Relaxed structures: amorphous SiO2/HfO2 with an oxide layer of 50% Pb and 50% Zr

Each slab has the added oxide between SiO2 below and HfO2 above. Learned potentials melted, quenched and relaxed it. DFT then relaxed only its middle, for up to 12 steps.

A slab (Hf24O108Pb4Si24Zr4), relaxed in r2SCAN:
164
Lattice="10.5 0 0 0 10.5 0 0 0 29" pbc="T T F"
O 0.8 4.905 5.122
O 2.121 7.28 5.106
O 3.674 9.359 5.411
O 4.831 1.484 5.515
O 0.813 2.128 5.467
O 10.127 7.461 5.477
O 3.021 3.514 5.582
Si 0.868 6.426 5.689
O 6.137 9.443 5.746
Si 1.425 3.586 5.87
O 0.05 10.174 5.88
Si 4.831 10.38 5.989
Si 3.241 7.932 6.077
Si 4.372 2.923 6.271
O 5.405 4.219 6.255
O 4.287 6.705 6.262
Si 9.913 8.779 6.43
O 6.742 6.724 6.498
Si 0.687 0.964 6.617
Si 6.857 8.357 6.742
O 8.355 8.876 6.66
Si 5.452 5.758 6.869
O 1.055 6.288 7.308
O 2.126 0.716 7.359
O 1.073 3.748 7.445
O 2.691 8.242 7.595
O 4.603 10.493 7.582
O 10.264 1.556 7.841
O 4.023 2.496 7.814
O 0.096 8.623 7.893
Si 3.498 0.993 8.212
Si 1.317 7.613 8.198
O 6.269 8.581 8.228
O 5.309 5.519 8.475
Si 0.381 2.865 8.6
O 9.646 3.525 9.438
O 1.665 7.43 9.748
Si 5.897 8.009 9.724
O 3.507 1.269 9.801
O 1.433 2.629 9.781
O 3.466 4.273 9.856
Si 4.647 5.401 9.919
O 7.168 7.038 9.953
O 4.564 7.046 10.083
Si 2.938 2.771 10.3
O 9.312 5.752 10.688
O 5.795 9.209 10.826
Si 9.253 4.14 10.883
Si 8.322 6.975 11.053
O 9.038 8.424 11.105
O 5.521 4.904 11.183
O 7.752 3.641 11.313
Si 2.108 7.827 11.275
O 3.46 8.64 11.693
O 1.03 9.005 11.658
O 3.083 2.683 11.895
Si 6.41 3.963 12.148
O 2.06 6.439 12.084
O 10.162 3.718 12.163
Si 4.824 9.395 12.154
Si 10.07 8.738 12.318
O 4.386 0.425 12.416
O 5.627 2.617 12.539
O 7.619 6.699 12.466
Si 4.174 1.956 12.86
O 10.186 7.415 13.229
O 9.765 10.02 13.24
Pb 4.361 6.501 13.485
O 5.49 8.862 13.534
O 6.634 4.693 13.585
Pb 7.789 0.643 13.652
Si 9.821 3.629 13.799
Si 7.699 5.921 13.882
Zr 1.1 6.088 13.948
Pb 1.715 10.371 13.912
O 9.129 5.138 14.119
O 2.33 7.997 14.169
O 3.597 2.086 14.346
O 8.998 2.373 14.251
O 2.861 5.104 14.318
O 0.748 3.898 14.511
O 7.251 6.939 15.017
Hf 2.706 3.524 15.516
Pb 9.523 8.421 15.655
Zr 5.934 8.618 15.73
O 7.528 10.071 15.692
O 4.449 7.067 15.845
O 0.956 6.629 15.894
O 4.197 9.68 15.97
O 1.076 9.767 15.955
Zr 2.648 8.12 16.145
O 4.241 4.214 16.383
O 1.809 3.946 17.321
O 2.585 1.422 17.414
O 6.006 1.464 17.607
O 9.603 1.483 17.593
Hf 4.675 5.676 17.647
O 6.37 6.944 17.555
O 9.504 4.36 17.707
O 2.702 6.606 17.73
O 9.476 6.89 17.654
O 6.083 9.458 17.676
O 9.52 9.523 17.707
O 6.336 4.389 17.79
Hf 0.802 0.289 17.922
Hf 4.303 0.286 17.92
Hf 7.821 0.395 17.875
Zr 0.708 5.644 17.873
O 2.568 9.3 17.916
Hf 7.912 5.625 18.196
Hf 5.998 2.922 19.135
Hf 2.524 2.988 19.064
Hf 9.602 2.937 19.155
O 4.231 1.821 19.347
O 7.805 1.884 19.309
Hf 6.167 8.212 19.279
Hf 9.602 8.245 19.273
O 0.873 1.826 19.352
O 4.218 4.372 19.377
O 4.52 7.033 19.386
O 0.837 7.092 19.385
Hf 2.715 7.968 19.376
O 0.86 4.398 19.637
O 7.872 7.081 19.64
O 7.815 9.68 19.613
O 7.922 4.361 19.748
O 4.394 9.607 19.656
O 0.722 9.665 19.662
O 2.585 3.249 21.315
O 9.584 3.245 21.319
O 6.082 3.251 21.317
O 2.585 8.497 21.331
O 6.083 8.498 21.331
O 9.584 8.494 21.329
O 2.585 0.523 21.518
O 6.088 0.523 21.52
O 9.585 0.518 21.523
O 2.584 5.775 21.515
O 6.09 5.775 21.52
O 9.587 5.773 21.516
Hf 0.835 4.66 21.801
Hf 4.336 4.663 21.801
Hf 7.837 4.661 21.804
Hf 0.836 9.909 21.814
Hf 4.335 9.91 21.814
Hf 7.834 9.908 21.816
Hf 2.586 1.999 22.9
Hf 6.086 1.999 22.901
Hf 9.586 1.994 22.902
Hf 2.586 7.242 22.91
Hf 6.087 7.244 22.912
Hf 9.587 7.241 22.91
O 7.836 0.85 23.336
O 0.836 0.851 23.332
O 4.336 0.852 23.331
O 0.838 3.289 23.271
O 4.332 3.291 23.271
O 7.831 3.288 23.273
O 0.835 6.095 23.331
O 4.335 6.096 23.33
O 7.841 6.095 23.334
O 0.836 8.536 23.286
O 4.334 8.536 23.286
O 7.831 8.535 23.287

A slab (Hf24O108Pb4Si24Zr4), relaxed in r2SCAN:
164
Lattice="10.5 0 0 0 10.5 0 0 0 29" pbc="T T F"
O 8.537 1.519 5
O 7.627 9.33 5.036
O 7.318 6.586 5.102
O 9.685 7.836 5.232
O 0.241 3.421 5.343
O 8.149 4.062 5.275
O 1.026 5.926 5.506
O 5.529 4.662 5.647
Si 7.677 0.293 5.731
Si 9.214 2.897 5.659
Si 8.112 7.9 5.667
Si 7.079 5.138 5.837
O 2.837 4.144 5.894
Si 1.261 4.443 6.144
Si 0.442 7.311 6.085
O 6.146 0.677 6.164
O 1.574 8.473 6.351
Si 4.309 4.074 6.573
O 4.557 2.524 6.885
O 8.451 0.153 7.149
O 9.367 2.627 7.257
O 7.882 7.853 7.287
O 7.405 5.312 7.428
Si 5.653 1.527 7.484
O 10.353 6.924 7.536
O 3.285 7.091 7.649
Si 2.449 8.462 7.734
O 0.984 4.418 7.764
Si 8.473 1.536 8.017
O 4.376 4.827 8.007
O 7.002 2.208 8.087
O 3.362 9.729 8.082
Si 7.291 6.694 8.277
O 5.745 7.101 8.425
Si 4.351 6.326 8.583
O 5.12 0.832 8.815
Si 0.015 7.564 9.029
O 1.493 8.332 9.049
Si 0.227 4.648 9.22
O 9.28 4.047 9.298
Si 3.955 10.437 9.412
O 8.946 0.952 9.464
O 9.59 8.79 9.466
O 7.962 6.517 9.692
O 0.327 6.205 9.848
O 2.788 0.812 10.135
O 3.947 6.027 10.135
Si 8.911 10.025 10.268
O 1.053 3.91 10.397
Pb 7.519 4.436 10.407
O 7.366 9.522 10.434
O 3.686 3.289 10.477
O 4.678 9.461 10.507
Si 3.036 1.992 11.235
Si 3.899 4.747 11.169
Si 6.088 9.38 11.387
Pb 2.338 7.742 11.584
O 9.672 10.317 11.665
Si 1.275 3.998 11.991
O 5.176 4.67 12.093
O 2.569 5.077 12.105
O 1.843 2.481 12.215
O 5.96 8.005 12.246
O 4.085 1.379 12.263
O 0.368 8.082 12.276
O 6.257 0.099 12.448
O 7.971 4.505 12.884
Si 10.472 9.529 12.867
O 0.251 4.443 13.106
Si 5.256 1.053 13.287
O 1.428 10.232 13.278
Zr 6.279 4.348 13.773
O 8.984 6.865 13.785
Si 5.481 7.76 13.806
O 5.986 2.327 13.909
O 3.901 8.215 13.874
O 9.521 9.556 14.187
O 5.596 6.237 14.309
Zr 9.321 5.126 14.425
O 4.606 0.226 14.525
Zr 2.756 9.749 14.661
O 6.484 8.632 14.777
Pb 2.702 5.879 15.221
Zr 8.437 8.208 15.169
O 7.53 4.306 15.428
O 1.638 8.262 15.418
O 0.562 5 15.989
Pb 6.4 0.386 16.117
O 4.052 4.312 16.245
O 8.672 6.391 16.26
O 2.752 10.27 16.691
O 4.494 1.643 16.779
O 8.274 9.043 17.041
Si 4.537 3.189 17.223
Hf 7.45 5.122 17.262
O 3.236 7.087 17.406
Hf 1.792 8.528 17.38
O 6.086 3.459 17.759
O 8.968 3.928 17.778
Hf 0.232 5.095 17.891
O 0.416 7.111 17.97
O 0.199 9.712 18.096
O 5.465 10.116 18.249
O 5.851 6.138 18.273
Hf 3.651 0.58 18.404
O 0.613 3.034 18.454
Hf 9.256 8.206 18.565
O 3.827 2.952 18.733
O 8.499 6.312 18.812
O 2.187 5.137 19.11
Hf 3.938 6.363 19.087
O 2.64 9.358 19.135
O 7.454 1.568 19.551
Hf 9.112 2.972 19.572
O 2.248 1.294 19.772
Hf 5.836 3.066 19.809
O 7.517 8.493 19.819
Hf 1.794 3.296 19.931
Hf 0.895 10.202 19.902
Hf 6.558 10.285 19.862
O 7.452 4.299 19.957
Hf 6.847 6.521 19.994
O 4.913 7.724 20.223
O 4.987 1.15 20.303
O 10.101 1.288 20.349
O 10.294 4.404 20.342
O 4.869 4.827 20.336
O 10.195 8.554 20.358
O 0.959 2.966 21.982
O 6.206 2.971 21.961
O 0.957 6.471 21.985
O 6.204 6.475 21.964
O 0.958 9.973 21.983
O 6.204 9.982 21.96
O 3.677 2.973 22.165
O 8.931 2.968 22.169
O 3.675 6.475 22.162
O 8.932 6.471 22.172
O 3.675 9.974 22.163
O 8.931 9.97 22.167
Hf 4.794 1.224 22.444
Hf 4.793 4.724 22.445
Hf 4.792 8.226 22.443
Hf 10.049 1.219 22.464
Hf 10.046 4.719 22.467
Hf 10.047 8.222 22.466
Hf 7.455 9.973 23.549
Hf 2.213 2.97 23.564
Hf 7.454 2.969 23.55
Hf 2.213 6.472 23.564
Hf 7.454 6.472 23.551
Hf 2.213 9.972 23.565
O 0.918 1.223 23.941
O 6.162 1.228 23.921
O 0.916 4.721 23.941
O 6.161 4.726 23.918
O 0.918 8.223 23.941
O 6.162 8.231 23.914
O 3.362 1.221 23.981
O 8.604 1.218 23.983
O 3.361 4.723 23.979
O 8.6 4.719 23.982
O 3.362 8.222 23.98
O 8.602 8.222 23.984

A slab (Hf24O108Pb4Si24Zr4), relaxed in r2SCAN:
164
Lattice="10.5 0 0 0 10.5 0 0 0 29" pbc="T T F"
O 0.289 7.352 5.096
O 8.168 8.371 5.095
O 5.524 9.154 5.226
O 7.539 0.433 5.255
O 8.546 5.795 5.304
O 2.95 8.216 5.301
O 7.878 3.098 5.63
Si 9.219 7.242 5.629
Si 7.068 9.426 5.696
O 3.415 0.221 5.957
O 9.895 1.526 6.023
O 10.325 4.081 6.001
Si 1.636 7.568 6.023
Si 4.06 9.236 5.956
Si 8.265 1.59 6.132
O 1.94 2.366 6.15
Si 8.732 4.411 6.123
Si 0.412 2.685 6.566
O 2.099 6.208 6.795
Si 2.875 1.327 7.001
O 9.375 7.399 7.247
O 1.203 8.597 7.213
O 7.112 9.356 7.328
O 4.313 8.902 7.507
O 4.19 2.051 7.646
O 7.849 1.303 7.71
O 8.316 4.594 7.667
Si 10.303 8.498 8.01
O 9.588 9.929 7.96
O 1.874 0.763 8.191
O 0.317 2.795 8.195
O 5.764 4.244 8.196
O 3.12 4.274 8.221
Si 2.657 5.803 8.27
O 6.43 6.784 8.268
Si 8.041 10.284 8.296
Si 4.426 3.384 8.549
Si 7.024 5.217 8.512
Si 5.098 7.787 8.537
O 3.954 6.67 8.726
Si 1.02 1.773 9.224
O 1.431 5.911 9.354
O 0.02 8.076 9.534
O 7.977 9.913 9.834
O 5.288 8.653 9.914
O 7.583 4.991 9.998
O 4.475 2.883 10.087
O 0.117 0.789 10.171
O 6.635 1.437 10.333
O 1.761 2.704 10.321
Si 0.486 6.751 10.385
Pb 2.077 9.486 10.909
Si 5.241 1.853 11.047
O 9.637 6.129 11.019
Si 7.541 0.327 11.085
O 9.92 3.668 11.067
O 4.48 0.368 11.24
Si 8.717 4.775 11.152
Si 5.247 9.379 11.379
Si 0.948 3.322 11.642
O 1.351 7.402 11.569
Si 10.25 0.786 11.807
O 8.669 1.044 11.946
O 6.687 9.788 11.98
O 0.071 9.787 12.268
O 5.685 2.542 12.412
O 1.763 4.45 12.387
O 7.761 4.434 12.41
O 4.562 8.355 12.415
O 0.64 1.933 12.513
Si 6.375 3.878 13.12
O 5.19 4.987 13.056
O 2.455 9.523 13.192
Zr 0.596 8.117 13.483
Si 3.523 8.415 13.696
O 2.59 7.025 13.829
Zr 3.347 4.885 13.865
O 9.562 7.186 14.094
O 3.137 3.16 14.498
O 6.751 3.433 14.598
O 4.061 8.563 15.187
Pb 2.719 1.217 15.261
Pb 6.556 6.788 15.448
O 0.951 8.396 15.419
O 4.867 1.243 15.747
O 3.948 5.64 15.724
O 8.043 0.773 15.806
Hf 6.574 2.068 16.049
O 8.329 5.642 16.207
Zr 2.608 7.185 16.2
Zr 9.724 7.211 16.181
O 1.009 5.914 16.325
O 7.993 8.443 16.291
Hf 8.315 10.139 17.407
O 6.365 3.595 17.518
O 2.482 8.66 17.728
O 10.049 8.811 17.727
Pb 4.595 10.08 17.692
O 2.61 0.912 17.845
O 6.187 6.249 17.844
O 9.948 0.842 17.948
O 6.659 0.884 17.899
O 2.802 3.712 17.878
O 9.822 3.75 17.915
O 2.968 6.215 18.027
Hf 4.56 4.811 18.14
Hf 8.114 4.903 18.129
O 9.779 6.285 18.155
Hf 1.069 4.839 18.251
Hf 1.073 10.1 18.375
O 7.844 8.652 19.143
Hf 2.866 2.232 19.428
Hf 6.389 2.086 19.512
Hf 9.761 2.245 19.462
O 4.68 3.343 19.511
Hf 6.26 7.408 19.54
Hf 2.79 7.533 19.545
Hf 9.657 7.682 19.538
O 4.594 8.497 19.516
O 7.989 3.393 19.572
O 1.075 3.305 19.665
O 1.011 8.655 19.835
O 4.579 0.876 19.878
O 4.614 5.962 19.926
O 1.17 6.056 19.905
O 8.013 6.128 19.913
O 1.117 0.82 19.974
O 8.143 0.899 20
O 2.837 1.979 21.599
O 6.333 1.975 21.598
O 9.836 1.973 21.598
O 2.829 7.227 21.593
O 6.336 7.224 21.595
O 9.838 7.224 21.595
O 2.835 4.7 21.789
O 6.336 4.699 21.789
O 9.836 4.696 21.785
O 6.335 9.948 21.787
O 9.836 9.948 21.786
O 2.836 9.952 21.79
Hf 1.087 0.568 22.081
Hf 4.587 0.569 22.081
Hf 8.086 0.566 22.08
Hf 1.085 5.818 22.077
Hf 4.585 5.816 22.077
Hf 8.087 5.815 22.078
Hf 2.835 3.233 23.182
Hf 6.335 3.231 23.18
Hf 9.836 3.231 23.18
Hf 2.834 8.481 23.178
Hf 6.335 8.481 23.177
Hf 9.836 8.48 23.178
O 8.085 1.94 23.549
O 4.581 7.191 23.545
O 8.087 7.19 23.547
O 1.086 1.941 23.553
O 4.586 1.941 23.554
O 1.083 4.382 23.607
O 4.585 4.383 23.607
O 8.087 4.382 23.608
O 1.085 7.189 23.551
O 1.084 9.632 23.607
O 4.586 9.631 23.607
O 8.085 9.631 23.606

A slab (Hf24O108Pb4Si24Zr4), relaxed in r2SCAN:
164
Lattice="10.5 0 0 0 10.5 0 0 0 29" pbc="T T F"
O 8.62 4.161 5.018
O 5.714 4.137 5.211
O 0.747 5.16 5.176
O 2.702 7.331 5.304
O 5.277 7.773 5.49
O 3.892 2.138 5.638
O 7.341 6.293 5.628
Si 7.195 4.681 5.689
Si 10.064 4.243 5.838
O 3.81 9.864 5.816
O 3.202 4.806 5.927
Si 2.022 5.938 5.893
Si 4.367 3.67 6.061
Si 3.845 8.242 6.058
O 0.061 2.708 6.187
Si 6.628 7.547 6.344
O 7.486 8.92 6.276
O 9.301 0.423 6.457
Si 3.911 0.792 6.596
Si 8.727 9.537 7.108
O 7.202 4.192 7.227
O 9.757 8.275 7.19
Si 9.943 1.676 7.311
O 9.688 4.899 7.289
O 1.394 6.51 7.276
O 2.667 0.768 7.607
O 5.21 1.019 7.592
O 4.679 3.568 7.65
O 3.847 7.892 7.662
O 6.277 7.185 7.911
Si 0.535 7.675 7.996
Si 8.517 4.153 8.146
O 1.433 8.998 8.24
O 8.979 2.593 8.263
O 0.371 0.977 8.443
Si 1.675 0.043 8.644
Si 5.148 2.332 8.579
O 8.257 10.079 8.558
Si 4.896 7.31 8.769
O 6.526 2.663 9.447
O 0.022 7.186 9.441
O 4.221 6.009 9.46
O 8.039 4.745 9.56
O 4.084 2.004 9.813
O 5.197 8.399 9.891
O 2.173 0.247 10.157
Si 8.27 10.091 10.155
Si 7.141 3.743 10.506
O 6.733 0.058 10.574
O 7.886 8.497 10.639
Si 3.372 1.04 10.909
Si 3.416 5.775 10.893
O 2.097 6.709 10.935
Si 6.318 8.981 10.855
Si 0.5 6.999 10.987
O 9.405 0.171 11.08
O 2.936 4.293 11.242
O 5.847 4.229 11.345
O 10.099 5.666 11.455
O 4.375 10.413 11.458
O 8.283 3.697 11.771
O 7.38 6.151 12.025
O 4.528 6.32 11.999
O 0.283 8.169 12.034
Pb 1.253 3.341 12.246
Si 8.741 5.257 12.238
O 2.796 1.617 12.351
Si 5.88 5.513 12.367
O 5.881 8.697 12.392
Pb 9.193 9.333 12.894
Si 4.934 9.926 12.874
O 5.86 0.427 13.753
O 9.127 5.377 13.805
O 5.917 5.215 13.941
O 3.762 9.661 13.967
O 9.471 1.067 14.16
Pb 7.513 2.192 14.163
Hf 2.8 1.03 14.53
O 1.604 2.633 14.632
O 6.361 8.257 15.002
O 9.268 3.405 15.417
Si 9.263 5.034 15.403
O 1.377 0.171 15.534
Hf 10.485 1.797 15.591
Zr 6.034 6.439 15.552
Pb 2.463 7.888 15.63
Zr 5.631 9.989 15.653
O 4.14 1.062 16.025
O 4.118 6.108 16.048
O 7.23 0.74 16.093
O 0.105 5.638 16.059
O 7.844 5.558 16.116
O 4.083 9.029 16.655
O 9.685 1.571 17.549
O 6.072 6.98 17.689
O 2.182 6.86 17.77
Hf 3.695 0.2 17.918
O 2.097 1.579 17.885
O 2.3 4.339 17.933
O 5.792 4.396 17.925
O 5.922 9.957 17.903
Hf 7.775 0.31 17.961
O 9.285 4.304 18.017
Zr 3.96 5.612 18.017
O 9.258 6.815 18.021
O 2.036 9.48 18.023
O 9.371 9.552 17.959
Hf 0.496 5.618 18.119
Hf 7.611 5.645 18.293
Zr 0.545 0.274 18.452
O 4.277 1.826 19.12
O 7.484 1.916 19.116
Hf 5.811 8.317 19.333
Hf 2.316 2.94 19.352
Hf 9.344 2.971 19.425
Hf 5.759 3.112 19.459
O 4.112 7.046 19.471
Hf 2.298 8.086 19.478
Hf 9.263 8.155 19.497
O 0.562 7.002 19.699
O 0.494 1.77 19.824
O 0.569 4.268 19.83
O 7.462 7.076 19.78
O 4.005 9.576 19.776
O 7.561 9.605 19.836
O 4.022 4.277 19.898
O 7.557 4.309 19.928
O 0.491 9.495 20.009
O 2.282 3.154 21.556
O 5.78 3.159 21.553
O 9.289 3.154 21.555
O 2.285 8.403 21.563
O 5.784 8.408 21.561
O 9.293 8.403 21.564
O 5.785 5.686 21.748
O 2.281 0.431 21.759
O 5.782 0.433 21.753
O 9.285 0.43 21.757
O 2.283 5.682 21.756
O 9.285 5.683 21.753
Hf 0.534 4.569 22.041
Hf 4.034 4.571 22.037
Hf 7.534 4.572 22.036
Hf 0.534 9.818 22.049
Hf 4.031 9.82 22.046
Hf 7.532 9.821 22.045
Hf 2.282 1.909 23.143
Hf 5.781 1.909 23.137
Hf 9.283 1.907 23.142
Hf 2.285 7.154 23.148
Hf 5.786 7.156 23.143
Hf 9.287 7.153 23.147
O 0.532 3.203 23.517
O 4.031 3.204 23.512
O 7.531 3.203 23.507
O 0.537 8.45 23.526
O 4.033 8.452 23.519
O 7.536 8.451 23.517
O 0.531 0.761 23.572
O 4.033 0.763 23.568
O 7.53 0.763 23.566
O 0.534 6.008 23.569
O 4.038 6.009 23.565
O 7.535 6.01 23.564

A slab (Hf24O108Pb4Si24Zr4), relaxed in r2SCAN:
164
Lattice="10.5 0 0 0 10.5 0 0 0 29" pbc="T T F"
O 6.755 5.609 5.076
O 3.919 6.022 5.066
O 9.316 6.219 5.083
O 10.026 8.776 5.082
O 1.366 6.71 5.249
O 8.464 3.611 5.25
O 8.96 0.891 5.465
Si 8.218 5.173 5.649
Si 5.292 5.45 5.75
Si 10.4 7.28 5.65
O 2.693 2.35 5.763
O 5.055 3.831 5.817
O 0.951 0.298 5.93
Si 9.948 10.167 5.933
Si 2.692 6.386 6.101
Si 8.991 2.382 6.169
Si 4.161 2.634 6.435
O 0.071 2.704 6.442
O 4.995 1.237 6.457
Si 1.38 1.749 6.528
O 3.12 7.67 6.994
O 5.401 6.365 7.116
O 5.299 9.043 7.069
O 2.547 5.173 7.194
O 8.339 5.241 7.268
O 10.437 7.407 7.281
O 9.418 9.768 7.431
O 8.08 2.36 7.523
Si 5.199 0.071 7.583
Si 4.609 7.704 7.652
O 3.86 3.095 7.957
O 1.715 1.569 8.092
O 6.625 0.3 8.291
Si 9.597 8.398 8.281
Si 3.162 4.442 8.521
O 3.906 0.121 8.562
O 8.208 7.57 8.55
Si 8.342 5.941 8.709
Si 7.431 1.616 8.793
O 4.659 7.906 9.217
Si 2.615 0.83 9.275
O 4.308 5.253 9.322
O 1.82 4.351 9.425
O 9.717 5.455 9.444
O 7.016 5.438 9.498
O 6.304 2.478 9.587
O 10.487 8.388 9.584
O 8.674 1.46 9.847
O 1.698 10.209 10.038
Si 0.468 4.751 10.224
Si 5.609 5.384 10.274
O 3.107 1.808 10.51
O 10.437 3.325 10.79
Si 4.529 7.911 10.807
Si 0.576 9.292 10.763
Si 9.115 2.463 11.068
O 3.135 7.188 11.141
Si 6.385 2.884 11.174
O 5.611 6.728 11.244
O 5.458 4.192 11.349
O 7.896 3.484 11.355
O 0.898 5.754 11.424
O 9.761 9.934 11.411
O 4.878 9.304 11.456
O 1.101 8.346 11.971
Si 2.779 1.875 12.122
Si 1.848 6.902 12.064
O 6.062 1.693 12.173
O 1.28 1.32 12.388
O 9.145 1.629 12.446
Si 9.12 0.019 12.766
O 2.923 3.358 12.795
O 7.614 10.007 13.01
O 3.557 0.772 13.106
Zr 5.572 10.37 13.057
O 2.319 6.412 13.536
Pb 6.647 6.655 13.564
Hf 1.508 0.274 14.061
O 5.276 8.492 14.063
O 10.053 10.364 14.082
O 6.813 4.2 14.168
Zr 2.943 4.546 14.397
O 2.097 8.964 14.388
Pb 7.701 2.208 14.567
O 4.611 5.821 14.682
O 5.718 0.822 14.928
Zr 3.585 7.921 15.052
O 2.071 1.413 15.623
O 4.159 3.259 15.602
Hf 5.822 4.514 15.809
O 1.633 4.305 15.864
Hf 4.186 1.172 16.158
O 3.828 9.683 16.253
O 6.944 6.08 16.442
O 2.81 6.803 16.52
O 6.888 2.937 16.599
Zr 1.447 2.818 17.3
Pb 7.033 9.709 17.318
Pb 1.64 9.736 17.391
O 0.064 1.436 17.774
O 5.395 0.997 17.911
O 0.093 4.51 17.892
Hf 1.646 5.973 17.858
O 5.318 4.602 18.038
O 0.551 7.652 17.98
O 2.94 1.535 18.062
O 5.816 7.959 18.209
Hf 6.794 6.149 18.388
Hf 6.592 2.732 18.511
O 2.524 4.108 18.579
O 8.772 9.537 18.743
O 7.711 4.295 19.091
O 7.858 1.482 19.201
O 8.512 6.643 19.202
O 3.111 9.555 19.187
O 3.097 6.505 19.266
Hf 9.697 0.916 19.499
Hf 9.885 8.061 19.54
Hf 4.156 0.782 19.558
Hf 9.622 4.624 19.609
Hf 4.08 4.695 19.626
Hf 4.401 8.084 19.624
O 5.082 2.756 20.007
O 10.487 2.799 20.119
O 0.371 6.173 20.129
O 5.505 6.224 20.128
O 0.361 9.815 20.14
O 5.457 9.823 20.148
O 9.515 1.024 21.749
O 4.265 1.019 21.751
O 4.269 4.52 21.752
O 9.519 4.526 21.75
O 4.271 8.025 21.754
O 9.522 8.018 21.752
O 1.54 1.019 21.945
O 6.79 1.021 21.948
O 1.544 4.52 21.947
O 6.794 4.521 21.945
O 1.549 8.019 21.945
O 6.796 8.018 21.947
Hf 0.426 2.77 22.232
Hf 5.676 2.771 22.235
Hf 0.428 6.271 22.235
Hf 5.68 6.27 22.236
Hf 0.429 9.768 22.232
Hf 5.677 9.769 22.236
Hf 3.011 1.018 23.334
Hf 8.261 1.02 23.333
Hf 3.011 4.517 23.335
Hf 8.263 4.52 23.335
Hf 3.015 8.019 23.337
Hf 8.265 8.019 23.335
O 4.303 2.769 23.704
O 9.553 2.772 23.701
O 4.306 6.267 23.705
O 9.557 6.27 23.707
O 4.306 9.771 23.709
O 9.555 9.772 23.7
O 1.862 2.767 23.761
O 7.113 2.772 23.762
O 1.865 6.27 23.765
O 7.116 6.269 23.764
O 1.864 9.768 23.761
O 7.115 9.768 23.762

A slab (Hf24O108Pb4Si24Zr4), relaxed in r2SCAN:
164
Lattice="10.5 0 0 0 10.5 0 0 0 29" pbc="T T F"
O 10.09 9.16 5.038
O 9.346 1.275 5.123
O 10.116 6.56 5.108
O 9.196 4.045 5.254
O 2.081 8.043 5.348
Si 0.441 7.893 5.62
O 7.469 5.895 5.788
Si 9.2 10.285 5.814
Si 9.087 5.543 5.899
O 4.703 9.292 5.938
O 7.614 9.796 5.911
Si 9.341 2.633 6.043
O 5.853 1.203 6.105
O 4.55 5.86 6.095
Si 3.198 8.731 6.42
Si 6.062 10.117 6.45
O 5.995 3.833 6.566
Si 6.083 5.442 6.562
O 0.166 2.857 6.945
Si 6.465 2.39 7.048
O 8.076 2.392 7.023
O 2.293 9.936 7.014
O 10.027 10.475 7.22
Si 3.392 6.002 7.296
O 0.282 7.858 7.261
O 1.754 5.787 7.363
O 9.614 5.577 7.476
O 3.493 7.612 7.573
Si 1.002 10.329 7.914
O 6.267 6.156 8.005
Si 0.398 6.431 8.072
O 6.15 9.936 8.066
O 3.85 4.76 8.266
O 1.461 1.271 8.495
Si 0.568 2.601 8.487
O 6.029 2.026 8.565
O 1.44 3.811 9.077
Si 6.281 0.59 9.267
O 0.759 9.472 9.295
O 9.733 2.371 9.351
Si 3.018 3.943 9.427
Si 6.982 6.09 9.444
O 0.418 6.534 9.642
O 8.297 7.042 9.565
O 3.562 2.443 9.678
O 7.493 4.565 9.782
O 7.755 0.641 9.946
O 5.185 0.546 10.47
Si 9.007 1.512 10.504
Si 9.594 6.84 10.539
O 6.004 6.534 10.675
O 3.134 4.75 10.819
Si 0.333 9.532 10.864
Si 4.136 1.682 10.997
O 10.026 0.438 11.162
Si 8.188 4.326 11.239
O 9.873 8.25 11.256
O 9.378 5.459 11.398
O 8.548 2.76 11.507
O 1.648 9.365 11.772
O 4.761 2.941 11.867
O 3.022 1.027 11.953
Si 3.806 4.253 12.209
Si 6.085 6.114 12.248
O 7.109 4.829 12.355
O 4.683 5.515 12.755
Si 2.437 10.275 12.875
O 6.475 7.288 13.25
O 2.829 3.961 13.413
O 3.693 9.543 13.586
O 1.34 0.243 13.968
Pb 0.92 3.238 14.52
O 7.938 9.039 14.566
O 1.081 5.701 14.716
Si 7.178 7.636 14.704
Pb 7.842 3.889 14.864
Pb 4.456 2.092 14.986
O 8.183 6.363 14.993
Pb 3.284 5.552 15.306
Zr 4.25 9.417 15.54
O 5.932 0.269 15.576
O 9.649 0.749 15.569
Zr 10.154 6.306 15.836
O 6.003 7.874 15.855
O 2.945 0.328 16.024
O 2.617 3.342 16.02
O 6.1 3.309 16.041
Zr 0.902 10.311 15.972
Hf 7.872 10.46 15.972
O 2.725 8.166 16.097
O 9.7 4.218 16.183
O 10.075 8.384 16.154
O 0.886 1.389 17.494
O 7.89 1.531 17.56
O 0.673 6.611 17.668
O 7.923 9.435 17.75
O 4.467 1.66 17.804
O 8.022 6.909 17.837
O 4.526 9.367 17.806
O 4.376 4.163 17.92
O 4.459 6.862 17.892
Hf 9.628 2.946 18.021
O 7.89 4.072 18.011
O 0.982 9.345 17.986
Hf 2.728 2.865 18.06
Hf 6.129 2.915 18.081
O 0.935 3.904 18.087
Hf 6.186 7.965 18.123
Zr 2.763 8.078 18.146
Hf 9.685 8.104 18.244
Hf 4.457 0.276 19.339
Hf 0.928 0.326 19.377
Hf 7.91 0.318 19.371
Hf 0.894 5.413 19.418
Hf 4.411 5.475 19.419
Hf 7.948 5.511 19.423
O 2.64 1.39 19.529
O 9.67 1.446 19.485
O 2.573 6.602 19.531
O 6.225 1.406 19.586
O 6.212 6.628 19.632
O 9.713 6.656 19.712
O 6.128 4.125 19.834
O 9.639 4.107 19.816
O 6.231 9.348 19.758
O 2.775 9.385 19.813
O 9.626 9.422 19.814
O 2.713 4.104 19.851
O 0.927 0.024 21.505
O 4.438 0.019 21.509
O 7.938 0.023 21.507
O 0.922 5.272 21.502
O 4.438 5.269 21.504
O 7.926 5.274 21.505
O 0.927 2.748 21.696
O 4.43 2.743 21.693
O 7.928 2.747 21.698
O 0.933 7.998 21.691
O 4.435 7.996 21.697
O 7.934 7.997 21.702
Hf 2.679 3.862 21.983
Hf 6.179 3.866 21.988
Hf 9.676 3.866 21.986
Hf 2.683 9.114 21.988
Hf 6.186 9.114 21.991
Hf 9.683 9.118 21.989
Hf 0.928 1.281 23.087
Hf 4.431 1.281 23.088
Hf 7.93 1.281 23.088
Hf 0.929 6.532 23.082
Hf 4.432 6.528 23.085
Hf 7.932 6.529 23.089
O 2.68 5.239 23.448
O 2.679 2.43 23.513
O 6.176 2.432 23.517
O 9.678 2.433 23.515
O 6.181 5.239 23.461
O 9.677 5.24 23.457
O 2.68 7.679 23.514
O 6.18 7.681 23.519
O 9.686 7.682 23.515
O 2.68 10.49 23.456
O 6.187 10.491 23.46
O 9.683 10.49 23.462
